Relaxed crystal structures

Y3O4 (Fd-3m), relaxed in r2SCAN:
{"group": "Fd-3m", "origin": 2, "cell": {"a": 9.561}, "sites": [["Y", "8a", 0.125, 0.125, 0.125], ["Y", "16d", 0.5, 0.5, 0.5], ["O", "32e", 0.2579, 0.2579, 0.2579]]}

Y3O4 (C2/m), relaxed in r2SCAN:
{"group": "C2/m", "cell": {"a": 13.793, "b": 3.545, "c": 8.689, "beta": 99.69}, "sites": [["Y", "4i", 0.1362, 0.5, 0.4845], ["Y", "4i", 0.1905, 0.5, 0.1373], ["Y", "4i", 0.4624, 0.5, 0.1989], ["O", "4i", 0.1276, 0, 0.2861], ["O", "4i", 0.3264, 0.5, 0.0288], ["O", "4i", 0.2963, 0.5, 0.3757], ["O", "4i", 0.4716, 0, 0.3466]]}

Y3O4 (Pnma), relaxed in r2SCAN:
{"group": "Pnma", "cell": {"a": 9.683, "b": 3.349, "c": 11.604}, "sites": [["Y", "4c", 0.7415, 0.25, 0.6368], ["Y", "4c", 0.4316, 0.25, 0.1187], ["Y", "4c", 0.3952, 0.25, 0.606], ["O", "4c", 0.2376, 0.25, 0.2154], ["O", "4c", 0.1453, 0.25, 0.4885], ["O", "4c", 0.4722, 0.25, 0.7954], ["O", "4c", 0.4291, 0.25, 0.4046]]}

Y3O4 (C2/m), relaxed in r2SCAN:
{"group": "C2/m", "cell": {"a": 19.164, "b": 3.669, "c": 5.93, "beta": 90.02}, "sites": [["Y", "4i", 0.1139, 0, 0.2507], ["Y", "4i", 0.4427, 0, 0.2614], ["Y", "4i", 0.777, 0, 0.2479], ["O", "4i", 0.1122, 0, 0.6443], ["O", "4i", 0.4448, 0, 0.6514], ["O", "4i", 0.7769, 0, 0.644], ["O", "4i", 0.3304, 0, -0.0026]]}

Y3O4 (P21/c), relaxed in r2SCAN:
{"group": "P2_1/c", "cell": {"a": 8.506, "b": 10.635, "c": 10.538, "beta": 106.9}, "sites": [["Y", "2a", 0, 0, 0], ["Y", "2c", 0, 0.5, 0], ["Y", "4e", 0.0059, 0.253, 0.7236], ["Y", "4e", 0.3335, 0.277, 0.089], ["Y", "4e", 0.3217, 0.777, 0.0701], ["Y", "4e", 0.3659, 0.0018, 0.8364], ["Y", "4e", 0.2861, 0.5077, 0.8161], ["O", "4e", 0.1475, 0.3626, 0.9077], ["O", "4e", 0.1697, 0.6342, 0.9374], ["O", "4e", 0.1684, 0.9016, 0.8965], ["O", "4e", 0.172, 0.1023, 0.6848], ["O", "4e", 0.1843, 0.3737, 0.6407], ["O", "4e", 0.1261, 0.6428, 0.6567], ["O", "4e", 0.4779, 0.1362, 0.0048], ["O", "4e", 0.5266, 0.1223, 0.7447]]}

Y8O11 (P212121), no spin, relaxed in r2SCAN:
{"group": "P2_12_12_1", "cell": {"a": 10.615, "b": 10.641, "c": 10.636}, "sites": [["Y", "4a", 0.2466, 0.2516, 0.2452], ["Y", "4a", 0.7505, 0.7514, 0.7524], ["Y", "4a", 0.969, -0.0001, 0.2493], ["Y", "4a", 0.2502, 0.9714, 0.0008], ["Y", "4a", -0.0004, 0.2498, 0.9662], ["Y", "4a", 0.0254, 0.0066, 0.7446], ["Y", "4a", 0.7504, 0.0295, 0.0012], ["Y", "4a", -0.0034, 0.7486, 0.0342], ["O", "4a", 0.3773, 0.3901, 0.1495], ["O", "4a", 0.1511, 0.3795, 0.3867], ["O", "4a", 0.6086, 0.8482, 0.6205], ["O", "4a", 0.6194, 0.6103, 0.8529], ["O", "4a", 0.8493, 0.6202, 0.6125], ["O", "4a", 0.8866, 0.6505, 0.8847], ["O", "4a", 0.8783, 0.8917, 0.6504], ["O", "4a", 0.6482, 0.8806, 0.8898], ["O", "4a", 0.1075, 0.3494, 0.1187], ["O", "4a", 0.1254, 0.1077, 0.3467], ["O", "4a", 0.3493, 0.1199, 0.1123]]}

Y3O4 (C2/c), relaxed in r2SCAN:
{"group": "C2/c", "cell": {"a": 16.972, "b": 10.673, "c": 10.506, "beta": 108.93}, "sites": [["Y", "4a", 0, 0, 0], ["Y", "4b", 0, 0.5, 0], ["Y", "4e", 0, 0.7159, 0.25], ["Y", "4e", 0, 0.2176, 0.25], ["Y", "8f", 0.1637, 0.001, 0.8111], ["Y", "8f", 0.1683, 0.5004, 0.8602], ["Y", "8f", 0.1838, 0.2587, 0.1006], ["Y", "8f", 0.147, 0.2449, 0.5765], ["O", "8f", 0.0667, 0.133, 0.6746], ["O", "8f", 0.0892, 0.0962, 0.417], ["O", "8f", 0.088, 0.1398, 0.145], ["O", "8f", 0.0871, 0.3625, 0.9482], ["O", "8f", 0.0898, 0.4037, 0.6786], ["O", "8f", 0.0713, 0.3681, 0.3951], ["O", "8f", 0.2337, 0.1171, -0.0061], ["O", "8f", 0.2489, 0.1191, 0.7239]]}

Y3O4 (C2/c), relaxed in r2SCAN:
{"group": "C2/c", "cell": {"a": 10.04, "b": 5.828, "c": 15.012, "beta": 90.99}, "sites": [["Y", "8f", 0.0019, 0.0016, 0.1392], ["Y", "8f", 0.1658, 0.4985, 0.9721], ["Y", "8f", 0.1727, 0.485, 0.6894], ["O", "8f", 0.0254, 0.3478, 0.5811], ["O", "8f", 0.1441, 0.1399, 0.7508], ["O", "8f", 0.1674, 0.2108, 0.0839], ["O", "8f", 0.1855, 0.1429, 0.4192]]}

Y3O4 (P21/c), relaxed in r2SCAN+rVV10:
{"group": "P2_1/c", "cell": {"a": 8.486, "b": 10.607, "c": 10.51, "beta": 106.9}, "sites": [["Y", "2a", 0, 0, 0], ["Y", "2c", 0, 0.5, 0], ["Y", "4e", 0.0059, 0.253, 0.7237], ["Y", "4e", 0.3335, 0.277, 0.0887], ["Y", "4e", 0.3219, 0.7767, 0.0704], ["Y", "4e", 0.366, 0.0014, 0.8363], ["Y", "4e", 0.2865, 0.5075, 0.8163], ["O", "4e", 0.1473, 0.3624, 0.9077], ["O", "4e", 0.17, 0.634, 0.9375], ["O", "4e", 0.1684, 0.9015, 0.8964], ["O", "4e", 0.1718, 0.1021, 0.6848], ["O", "4e", 0.1846, 0.3738, 0.6408], ["O", "4e", 0.1262, 0.643, 0.6566], ["O", "4e", 0.4777, 0.1362, 0.0046], ["O", "4e", 0.5265, 0.1223, 0.7445]]}

Y3O4 (C2/m), relaxed in r2SCAN+rVV10:
{"group": "C2/m", "cell": {"a": 13.726, "b": 3.539, "c": 8.668, "beta": 99.53}, "sites": [["Y", "4i", 0.1361, 0.5, 0.4844], ["Y", "4i", 0.1903, 0.5, 0.1375], ["Y", "4i", 0.462, 0.5, 0.1992], ["O", "4i", 0.1281, 0, 0.2869], ["O", "4i", 0.3264, 0.5, 0.0284], ["O", "4i", 0.2971, 0.5, 0.3745], ["O", "4i", 0.4722, 0, 0.3469]]}
